Relaxed structures from a DFT study of EtI adsorbed on 4H-SiC(0001), with one OH on each top Si atom

They can include metastable forms and reference structures, such as a clean host or a free molecule. Learned potentials proposed many of the starting structures, and made any amorphous part.

A slab (C50H29IO12Si48), relaxed in r2SCAN+rVV10 with the first 36 atoms held:
140
Lattice="10.6518 0 0 -5.3259 9.2248 0 0 0 32" pbc="T T F"
H 0 0 5
H 5.326 0 5
H 2.663 1.538 5
H 7.989 1.538 5
H 0 3.075 5
H 5.326 3.075 5
H -2.663 4.613 5
H 2.663 4.613 5
H 0 6.15 5
H 5.326 6.15 5
H -2.663 7.688 5
H 2.663 7.688 5
C 0 0 6.098
C 5.326 0 6.098
C 2.663 1.537 6.098
C 7.989 1.537 6.098
C 0 3.075 6.098
C 5.326 3.075 6.098
C -2.663 4.612 6.098
C 2.663 4.612 6.098
C 0 6.15 6.098
C 5.326 6.15 6.098
C -2.663 7.687 6.098
C 2.663 7.687 6.098
Si 3.551 0 6.729
Si 8.877 0 6.729
Si 0.888 1.537 6.729
Si 6.213 1.537 6.729
Si -1.775 3.075 6.729
Si 3.551 3.075 6.729
Si 0.888 4.612 6.729
Si 6.213 4.612 6.729
Si -1.775 6.15 6.729
Si 3.551 6.15 6.729
Si -4.438 7.687 6.729
Si 0.888 7.687 6.729
C 3.551 0.001 8.617
C 8.877 0.001 8.617
C 0.888 1.536 8.617
C 6.214 1.536 8.617
C -1.775 3.076 8.617
C 3.551 3.076 8.617
C 0.888 4.611 8.617
C 6.214 4.611 8.617
C -1.775 6.151 8.617
C 3.551 6.151 8.617
C -4.438 7.686 8.617
C 0.888 7.686 8.617
Si 2.663 1.539 9.246
Si 7.989 1.539 9.246
Si 0 3.073 9.246
Si 5.326 3.073 9.246
Si -2.663 4.614 9.246
Si 2.663 4.614 9.246
Si 0 6.148 9.246
Si 5.326 6.148 9.246
Si -2.663 7.689 9.246
Si 2.663 7.689 9.246
Si -5.325 9.223 9.246
Si 0 9.223 9.246
C 2.663 1.542 11.129
C 7.989 1.542 11.13
C 0.001 3.071 11.129
C 5.326 3.07 11.129
C -2.663 4.617 11.129
C 2.663 4.617 11.13
C 0.001 6.145 11.13
C 5.326 6.145 11.129
C -2.663 7.692 11.129
C 2.663 7.691 11.129
C 0 9.22 11.13
C 5.326 9.22 11.128
Si 1.776 0.006 11.764
Si 7.102 0.006 11.765
Si 4.439 1.531 11.764
Si 9.765 1.531 11.763
Si 1.776 3.081 11.764
Si 7.101 3.081 11.764
Si -0.887 4.606 11.764
Si 4.439 4.606 11.765
Si -3.55 6.156 11.764
Si 1.776 6.157 11.766
Si -0.887 7.681 11.765
Si 4.439 7.68 11.762
C 1.78 0.017 13.656
C 7.107 0.016 13.657
C 4.443 1.52 13.655
C 9.772 1.52 13.654
C 1.782 3.092 13.656
C 7.107 3.091 13.656
C -0.882 4.596 13.656
C 4.444 4.595 13.656
C -3.545 6.166 13.655
C 1.781 6.168 13.659
C -0.883 7.67 13.656
C 4.444 7.669 13.652
Si 2.675 1.557 14.265
Si 8.003 1.557 14.261
Si 0.013 3.056 14.26
Si 5.338 3.054 14.268
Si -2.651 4.631 14.264
Si 2.676 4.632 14.266
Si 0.012 6.131 14.267
Si 5.338 6.129 14.263
Si -2.651 7.707 14.265
Si 2.676 7.707 14.268
Si 0.011 9.205 14.265
Si 5.337 9.203 14.263
O 2.771 1.632 15.914
O 8.127 1.627 15.906
O 0.109 2.975 15.911
O 5.443 2.981 15.914
O -2.549 4.713 15.914
O 2.775 4.706 15.915
O 0.116 6.054 15.915
O 5.442 6.055 15.912
O -2.55 7.782 15.914
O 2.812 7.773 15.914
O -5.232 9.107 15.915
O 0.119 9.139 15.91
H 1.979 2.017 16.32
H -0.708 2.631 16.307
H 4.652 2.609 16.334
H 1.984 5.094 16.323
H 7.298 5.073 16.32
H -0.688 5.701 16.327
H 4.647 5.682 16.325
H -3.351 8.145 16.323
H 4.639 8.658 16.282
H -0.675 8.783 16.337
H 7.305 1.87 16.36
H 2.052 8.159 16.378
H 9.703 1.05 18.007
H 8.59 3.311 18.124
H -0.433 3.388 18.804
C 9.336 1.454 18.947
C -1.43 2.958 18.941
I 7.401 0.501 19.209
H 9.933 1.075 19.772
H -1.838 3.333 19.879

A slab (C50H29IO12Si48), relaxed in r2SCAN+rVV10 with the first 36 atoms held:
140
Lattice="10.6518 0 0 -5.3259 9.2248 0 0 0 32" pbc="T T F"
H 0 0 5
H 5.326 0 5
H 2.663 1.538 5
H 7.989 1.538 5
H 0 3.075 5
H 5.326 3.075 5
H -2.663 4.613 5
H 2.663 4.613 5
H 0 6.15 5
H 5.326 6.15 5
H -2.663 7.688 5
H 2.663 7.688 5
C 0 0 6.098
C 5.326 0 6.098
C 2.663 1.537 6.098
C 7.989 1.537 6.098
C 0 3.075 6.098
C 5.326 3.075 6.098
C -2.663 4.612 6.098
C 2.663 4.612 6.098
C 0 6.15 6.098
C 5.326 6.15 6.098
C -2.663 7.687 6.098
C 2.663 7.687 6.098
Si 3.551 0 6.729
Si 8.877 0 6.729
Si 0.888 1.537 6.729
Si 6.213 1.537 6.729
Si -1.775 3.075 6.729
Si 3.551 3.075 6.729
Si 0.888 4.612 6.729
Si 6.213 4.612 6.729
Si -1.775 6.15 6.729
Si 3.551 6.15 6.729
Si -4.438 7.687 6.729
Si 0.888 7.687 6.729
C 3.551 0.001 8.617
C 8.877 0.001 8.617
C 0.888 1.536 8.617
C 6.214 1.536 8.617
C -1.775 3.076 8.617
C 3.551 3.076 8.617
C 0.888 4.611 8.617
C 6.214 4.611 8.617
C -1.775 6.151 8.617
C 3.551 6.151 8.617
C -4.438 7.686 8.617
C 0.888 7.686 8.617
Si 2.663 1.539 9.247
Si 7.989 1.539 9.246
Si 0 3.073 9.246
Si 5.326 3.073 9.246
Si -2.663 4.614 9.245
Si 2.663 4.614 9.246
Si 0 6.148 9.246
Si 5.326 6.148 9.246
Si -2.663 7.689 9.246
Si 2.663 7.689 9.246
Si -5.325 9.223 9.247
Si 0.001 9.223 9.246
C 2.663 1.541 11.13
C 7.989 1.542 11.129
C 0 3.071 11.129
C 5.326 3.07 11.13
C -2.663 4.617 11.128
C 2.663 4.617 11.129
C 0.001 6.146 11.129
C 5.326 6.145 11.129
C -2.663 7.692 11.129
C 2.664 7.692 11.129
C 0.001 9.221 11.129
C 5.327 9.22 11.13
Si 1.776 0.006 11.767
Si 7.102 0.006 11.764
Si 4.439 1.531 11.764
Si 9.765 1.531 11.764
Si 1.776 3.081 11.764
Si 7.102 3.081 11.764
Si -0.888 4.606 11.763
Si 4.438 4.606 11.764
Si -3.55 6.155 11.763
Si 1.776 6.156 11.764
Si -0.887 7.682 11.763
Si 4.439 7.681 11.764
C 1.782 0.015 13.661
C 7.108 0.017 13.657
C 4.445 1.52 13.657
C 9.77 1.521 13.655
C 1.781 3.091 13.655
C 7.107 3.091 13.655
C -0.882 4.596 13.655
C 4.443 4.595 13.657
C -3.545 6.165 13.654
C 1.781 6.166 13.655
C -0.881 7.671 13.652
C 4.444 7.67 13.655
Si 2.676 1.557 14.264
Si 8.003 1.557 14.265
Si 0.012 3.056 14.261
Si 5.339 3.055 14.265
Si -2.651 4.631 14.266
Si 2.675 4.632 14.266
Si 0.013 6.131 14.263
Si 5.339 6.13 14.261
Si -2.649 7.702 14.263
Si 2.676 7.706 14.265
Si -5.315 9.205 14.271
Si 0.013 9.204 14.264
O 8.103 1.635 15.914
O 2.774 1.651 15.914
O 0.112 2.983 15.911
O 5.444 2.976 15.914
O -2.544 4.696 15.914
O 2.769 4.71 15.916
O 0.12 6.058 15.912
O 5.461 6.063 15.907
O -2.506 7.745 15.908
O 2.781 7.777 15.913
O -5.221 9.137 15.916
O 0.106 9.12 15.915
H 1.973 2.033 16.307
H 7.307 2.009 16.323
H -0.697 2.635 16.318
H 4.642 2.613 16.322
H 1.971 5.09 16.317
H 7.312 5.055 16.338
H -0.684 5.709 16.328
H 4.657 5.746 16.346
H 1.987 8.145 16.329
H -0.67 8.689 16.306
H 4.648 8.748 16.336
H -3.333 7.879 16.397
H 2.855 0.24 18.017
H 0.612 1.357 18.091
H 1.865 2.429 18.737
C 1.323 1.492 18.906
C 2.313 0.356 18.952
I -4.008 7.669 19.238
H 3.008 0.421 19.784
H 0.77 1.584 19.84

A slab (C50H29IO12Si48), relaxed in r2SCAN+rVV10 with the first 36 atoms held:
140
Lattice="10.6518 0 0 -5.3259 9.2248 0 0 0 32" pbc="T T F"
H 0 0 5
H 5.326 0 5
H 2.663 1.538 5
H 7.989 1.538 5
H 0 3.075 5
H 5.326 3.075 5
H -2.663 4.613 5
H 2.663 4.613 5
H 0 6.15 5
H 5.326 6.15 5
H -2.663 7.688 5
H 2.663 7.688 5
C 0 0 6.098
C 5.326 0 6.098
C 2.663 1.537 6.098
C 7.989 1.537 6.098
C 0 3.075 6.098
C 5.326 3.075 6.098
C -2.663 4.612 6.098
C 2.663 4.612 6.098
C 0 6.15 6.098
C 5.326 6.15 6.098
C -2.663 7.687 6.098
C 2.663 7.687 6.098
Si 3.551 0 6.729
Si 8.877 0 6.729
Si 0.888 1.537 6.729
Si 6.213 1.537 6.729
Si -1.775 3.075 6.729
Si 3.551 3.075 6.729
Si 0.888 4.612 6.729
Si 6.213 4.612 6.729
Si -1.775 6.15 6.729
Si 3.551 6.15 6.729
Si -4.438 7.687 6.729
Si 0.888 7.687 6.729
C 3.551 0.001 8.617
C 8.877 0.001 8.617
C 0.888 1.536 8.617
C 6.214 1.536 8.617
C -1.775 3.076 8.617
C 3.551 3.076 8.617
C 0.888 4.611 8.617
C 6.214 4.611 8.617
C -1.775 6.151 8.617
C 3.551 6.151 8.617
C -4.438 7.686 8.617
C 0.888 7.686 8.617
Si 2.663 1.539 9.246
Si 7.989 1.539 9.246
Si 0 3.073 9.246
Si 5.326 3.073 9.246
Si -2.663 4.614 9.246
Si 2.663 4.614 9.246
Si 0 6.148 9.246
Si 5.326 6.148 9.246
Si -2.662 7.689 9.246
Si 2.663 7.689 9.246
Si -5.326 9.223 9.245
Si 0 9.223 9.247
C 2.664 1.542 11.13
C 7.989 1.542 11.129
C 0 3.071 11.129
C 5.326 3.07 11.129
C -2.663 4.617 11.129
C 2.664 4.617 11.129
C 0 6.145 11.13
C 5.326 6.145 11.13
C -2.662 7.692 11.129
C 2.663 7.692 11.13
C 0.001 9.22 11.13
C 5.326 9.22 11.128
Si 1.776 0.006 11.763
Si 7.102 0.006 11.764
Si 4.439 1.531 11.765
Si 9.765 1.531 11.762
Si 1.775 3.082 11.764
Si 7.101 3.082 11.763
Si -0.887 4.606 11.764
Si 4.439 4.605 11.765
Si -3.55 6.157 11.764
Si 1.776 6.156 11.764
Si -0.887 7.681 11.765
Si 4.439 7.681 11.764
C 1.78 0.016 13.654
C 7.108 0.017 13.657
C 4.444 1.52 13.658
C 9.771 1.52 13.653
C 1.78 3.093 13.654
C 7.106 3.093 13.653
C -0.882 4.596 13.656
C 4.445 4.594 13.658
C -3.545 6.168 13.656
C 1.781 6.166 13.656
C -0.881 7.671 13.658
C 4.444 7.67 13.656
Si 2.673 1.557 14.262
Si 8.003 1.559 14.259
Si 0.013 3.056 14.264
Si 5.338 3.054 14.268
Si -2.651 4.633 14.264
Si 2.676 4.631 14.266
Si 0.013 6.131 14.266
Si 5.339 6.13 14.266
Si -2.651 7.708 14.267
Si 2.676 7.705 14.263
Si -5.313 9.205 14.264
Si 0.013 9.206 14.267
O 2.777 1.623 15.905
O 8.099 1.658 15.91
O 0.11 2.978 15.913
O 5.464 2.985 15.916
O -2.56 4.711 15.915
O 2.783 4.704 15.913
O 0.125 6.055 15.914
O 5.441 6.055 15.915
O -2.549 7.781 15.914
O 2.778 7.782 15.913
O -5.219 9.131 15.913
O 0.131 9.134 15.915
H 1.991 1.992 16.334
H 7.324 2.109 16.283
H -0.689 2.603 16.315
H 1.983 5.058 16.332
H 7.304 5.119 16.309
H -0.678 5.713 16.335
H 4.648 5.676 16.326
H 1.959 8.107 16.319
H -3.336 8.163 16.331
H 4.642 8.742 16.318
H 4.685 2.625 16.372
H -0.684 8.85 16.358
H 6.676 0.749 17.949
H 6.858 3.256 18.234
H 8.328 2.453 18.802
C 6.589 1.225 18.922
C 7.256 2.576 18.988
I 4.445 1.37 19.225
H 6.925 0.545 19.7
H 7.13 3.038 19.967

A slab (C50H29IO12Si48), relaxed in r2SCAN+rVV10 with the first 36 atoms held:
140
Lattice="10.6518 0 0 -5.3259 9.2248 0 0 0 32" pbc="T T F"
H 0 0 5
H 5.326 0 5
H 2.663 1.538 5
H 7.989 1.538 5
H 0 3.075 5
H 5.326 3.075 5
H -2.663 4.613 5
H 2.663 4.613 5
H 0 6.15 5
H 5.326 6.15 5
H -2.663 7.688 5
H 2.663 7.688 5
C 0 0 6.098
C 5.326 0 6.098
C 2.663 1.537 6.098
C 7.989 1.537 6.098
C 0 3.075 6.098
C 5.326 3.075 6.098
C -2.663 4.612 6.098
C 2.663 4.612 6.098
C 0 6.15 6.098
C 5.326 6.15 6.098
C -2.663 7.687 6.098
C 2.663 7.687 6.098
Si 3.551 0 6.729
Si 8.877 0 6.729
Si 0.888 1.537 6.729
Si 6.213 1.537 6.729
Si -1.775 3.075 6.729
Si 3.551 3.075 6.729
Si 0.888 4.612 6.729
Si 6.213 4.612 6.729
Si -1.775 6.15 6.729
Si 3.551 6.15 6.729
Si -4.438 7.687 6.729
Si 0.888 7.687 6.729
C 3.551 0.001 8.617
C 8.877 0.001 8.617
C 0.888 1.536 8.617
C 6.214 1.536 8.617
C -1.775 3.076 8.617
C 3.551 3.076 8.617
C 0.888 4.611 8.617
C 6.214 4.611 8.617
C -1.775 6.151 8.617
C 3.551 6.151 8.617
C -4.438 7.686 8.617
C 0.888 7.686 8.617
Si 2.663 1.539 9.246
Si 7.989 1.539 9.246
Si 0 3.073 9.246
Si 5.326 3.073 9.246
Si -2.663 4.614 9.246
Si 2.663 4.614 9.246
Si 0 6.148 9.246
Si 5.326 6.149 9.246
Si -2.663 7.689 9.246
Si 2.663 7.689 9.246
Si -5.326 9.223 9.246
Si 0 9.223 9.246
C 2.663 1.542 11.129
C 7.989 1.542 11.129
C 0 3.07 11.13
C 5.326 3.07 11.129
C -2.663 4.617 11.129
C 2.663 4.617 11.129
C 0.001 6.145 11.13
C 5.326 6.146 11.129
C -2.663 7.692 11.129
C 2.663 7.692 11.13
C 0.001 9.22 11.129
C 5.326 9.22 11.13
Si 1.776 0.006 11.764
Si 7.102 0.006 11.764
Si 4.439 1.531 11.764
Si 9.764 1.531 11.765
Si 1.776 3.081 11.764
Si 7.102 3.081 11.764
Si -0.887 4.606 11.765
Si 4.439 4.606 11.762
Si -3.55 6.157 11.764
Si 1.776 6.156 11.765
Si -0.887 7.681 11.764
Si 4.438 7.681 11.765
C 1.781 0.017 13.657
C 7.107 0.017 13.656
C 4.444 1.52 13.655
C 9.77 1.521 13.657
C 1.781 3.091 13.655
C 7.106 3.092 13.656
C -0.883 4.595 13.656
C 4.445 4.596 13.652
C -3.544 6.167 13.655
C 1.782 6.165 13.657
C -0.882 7.671 13.654
C 4.444 7.671 13.658
Si 2.675 1.557 14.266
Si 8.001 1.557 14.266
Si 0.013 3.056 14.264
Si 5.338 3.055 14.263
Si -2.651 4.632 14.266
Si 2.677 4.63 14.263
Si 0.011 6.131 14.267
Si 5.339 6.13 14.261
Si -2.65 7.707 14.265
Si 2.674 7.705 14.266
Si -5.313 9.206 14.265
Si 0.012 9.204 14.264
O 2.784 1.627 15.915
O 8.104 1.634 15.914
O 0.128 2.986 15.911
O 5.429 2.972 15.914
O -2.555 4.705 15.915
O 2.813 4.686 15.909
O 5.432 6.043 15.911
O 0.12 6.071 15.909
O -2.551 7.782 15.914
O 2.768 7.791 15.917
O -5.21 9.128 15.915
O 0.117 9.13 15.913
H 1.996 2.002 16.338
H 7.304 1.999 16.325
H -0.671 2.643 16.34
H 4.636 2.569 16.304
H 7.301 5.082 16.321
H 4.652 5.611 16.296
H -0.663 5.708 16.349
H 1.957 8.15 16.313
H -3.341 8.17 16.321
H -0.672 8.747 16.327
H 4.635 8.779 16.325
H 1.999 4.917 16.386
H 3.256 6.516 17.967
H 4.543 4.353 18.222
H 5.503 5.72 18.801
C 3.4 6.043 18.936
C 4.599 5.13 18.985
I 1.55 4.952 19.271
H 3.406 6.797 19.718
H 4.698 4.648 19.958
